Relaxed surfaces of RhTe (P63/mmc)

Miller indices refer to the conventional cell with roughly a = 4.0 Å, c = 5.7 Å. A slab's termination, or an adsorbate's site, needn't be the most stable one. Unless it was free, the lattice is the bulk crystal's, which may come from another functional.

A (10-10) slab (6 Rh and 6 Te atoms), relaxed in RPBE:
12
Lattice="4.0883 0 0 0 5.7409 0 0 0 23.7815" pbc="T T F"
Te 0 4.306 7.293
Rh 2.044 2.899 8.518
Rh 2.044 5.712 8.518
Te 0 1.435 9.494
Te 2.044 4.306 10.764
Rh 0 0 11.891
Rh 0 2.87 11.891
Te 2.044 1.435 13.017
Te 0 4.306 14.288
Rh 2.044 0.029 15.263
Rh 2.044 2.842 15.263
Te 0 1.435 16.488

A (10-10) slab with O added as an adsorbate (1 O, 12 Rh and 12 Te atoms), relaxed in RPBE with the first 16 atoms held:
25
Lattice="4.0883 5.7409 0 -4.0883 5.7409 0 0 0 23.7815" pbc="T T F"
Te 0 4.306 6.043
Te 0 10.047 6.043
Rh -2.044 2.899 7.268
Rh 2.044 2.899 7.268
Rh -2.044 5.712 7.268
Rh 2.044 5.712 7.268
Te 0 1.435 8.244
Te 0 7.176 8.244
Te -2.044 4.306 9.514
Te 2.044 4.306 9.514
Rh 0 0 10.641
Rh 0 2.87 10.641
Rh 0 5.741 10.641
Rh 0 8.611 10.641
Te -2.044 7.176 11.767
Te 2.044 7.176 11.767
Te -0.034 4.2 13.048
Te -0.034 10.153 13.048
Rh -1.925 5.739 14.014
Rh 1.951 5.754 14.031
Rh -1.925 8.613 14.014
Rh 1.951 8.599 14.031
O -3.011 7.176 15.23
Te -0.037 7.176 15.285
Te -0.848 1.435 15.761

A (10-10) slab with O added as an adsorbate (1 O, 12 Rh and 12 Te atoms), relaxed in RPBE with the first 16 atoms held:
25
Lattice="4.0883 5.7409 0 -4.0883 5.7409 0 0 0 23.7815" pbc="T T F"
Te 0 4.306 6.043
Te 0 10.047 6.043
Rh -2.044 2.899 7.268
Rh 2.044 2.899 7.268
Rh -2.044 5.712 7.268
Rh 2.044 5.712 7.268
Te 0 1.435 8.244
Te 0 7.176 8.244
Te -2.044 4.306 9.514
Te 2.044 4.306 9.514
Rh 0 0 10.641
Rh 0 2.87 10.641
Rh 0 5.741 10.641
Rh 0 8.611 10.641
Te -2.044 7.176 11.767
Te 2.044 7.176 11.767
Te 0.078 4.306 13
Te -0.08 10.047 13.002
Rh 2.042 5.833 14.029
Rh -2.047 8.519 14.029
Rh -2.049 2.902 14.227
Rh -2.049 5.71 14.227
Te -0.002 1.436 15.323
Te -0.002 7.176 15.323
O -2.028 4.306 15.583

A (10-10) slab with O added as an adsorbate (1 O, 12 Rh and 12 Te atoms), relaxed in RPBE with the first 16 atoms held:
25
Lattice="4.0883 5.7409 0 -4.0883 5.7409 0 0 0 23.7815" pbc="T T F"
Te 0 4.306 6.043
Te 0 10.047 6.043
Rh -2.044 2.899 7.268
Rh 2.044 2.899 7.268
Rh -2.044 5.712 7.268
Rh 2.044 5.712 7.268
Te 0 1.435 8.244
Te 0 7.176 8.244
Te -2.044 4.306 9.514
Te 2.044 4.306 9.514
Rh 0 0 10.641
Rh 0 2.87 10.641
Rh 0 5.741 10.641
Rh 0 8.611 10.641
Te -2.044 7.176 11.767
Te 2.044 7.176 11.767
Te 0 4.276 13.042
Te 0 10.076 13.041
Rh -2.01 5.773 14.017
Rh 2.01 5.773 14.017
Rh -2.009 8.579 14.017
Rh 2.009 8.579 14.017
Te 0 1.436 15.193
Te 0 7.176 15.285
O 0 1.421 17.036

A (10-10) slab (12 Rh and 12 Te atoms), relaxed in RPBE with the first 16 atoms held:
24
Lattice="4.0883 5.7409 0 -4.0883 5.7409 0 0 0 23.7815" pbc="T T F"
Te 0 4.306 6.043
Te 0 10.047 6.043
Rh -2.044 2.899 7.268
Rh 2.044 2.899 7.268
Rh -2.044 5.712 7.268
Rh 2.044 5.712 7.268
Te 0 1.435 8.244
Te 0 7.176 8.244
Te -2.044 4.306 9.514
Te 2.044 4.306 9.514
Rh 0 0 10.641
Rh 0 2.87 10.641
Rh 0 5.741 10.641
Rh 0 8.611 10.641
Te -2.044 7.176 11.767
Te 2.044 7.176 11.767
Te -0.008 4.307 13.04
Te -0.008 10.046 13.04
Rh -2.054 5.771 14.01
Rh 2.036 5.771 14.01
Rh -2.054 8.582 14.01
Rh 2.036 8.582 14.01
Te -0.009 1.435 15.243
Te -0.009 7.176 15.242

A (10-10) slab with CO added as an adsorbate (1 C, 1 O, 12 Rh and 12 Te atoms), relaxed in RPBE with the first 16 atoms held:
26
Lattice="4.0883 5.7409 0 -4.0883 5.7409 0 0 0 23.7815" pbc="T T F"
Te 0 4.306 6.043
Te 0 10.047 6.043
Rh -2.044 2.899 7.268
Rh 2.044 2.899 7.268
Rh -2.044 5.712 7.268
Rh 2.044 5.712 7.268
Te 0 1.435 8.244
Te 0 7.176 8.244
Te -2.044 4.306 9.514
Te 2.044 4.306 9.514
Rh 0 0 10.641
Rh 0 2.87 10.641
Rh 0 5.741 10.641
Rh 0 8.611 10.641
Te -2.044 7.176 11.767
Te 2.044 7.176 11.767
Te 0.069 4.306 13.05
Te -0.069 10.046 13.051
Rh 2.044 5.868 14.052
Rh -2.044 8.484 14.052
Rh -2.044 2.942 14.331
Rh -2.044 5.669 14.331
Te 0 1.435 15.396
Te 0 7.176 15.396
C -2.043 4.305 15.816
O -2.042 4.305 16.998

A (10-10) slab with CO added as an adsorbate (1 C, 1 O, 12 Rh and 12 Te atoms), relaxed in RPBE with the first 16 atoms held:
26
Lattice="4.0883 5.7409 0 -4.0883 5.7409 0 0 0 23.7815" pbc="T T F"
Te 0 4.306 6.043
Te 0 10.047 6.043
Rh -2.044 2.899 7.268
Rh 2.044 2.899 7.268
Rh -2.044 5.712 7.268
Rh 2.044 5.712 7.268
Te 0 1.435 8.244
Te 0 7.176 8.244
Te -2.044 4.306 9.514
Te 2.044 4.306 9.514
Rh 0 0 10.641
Rh 0 2.87 10.641
Rh 0 5.741 10.641
Rh 0 8.611 10.641
Te -2.044 7.176 11.767
Te 2.044 7.176 11.767
Te 0.053 4.411 13.033
Te -0.053 10.152 13.033
Rh -2.044 2.992 13.937
Rh 2.044 2.884 13.96
Rh 2.044 5.929 14.086
Rh -2.044 5.798 14.462
Te -0.064 1.657 15.313
Te 0.064 7.398 15.313
C -2.044 4.905 16.098
O -2.044 4.533 17.2
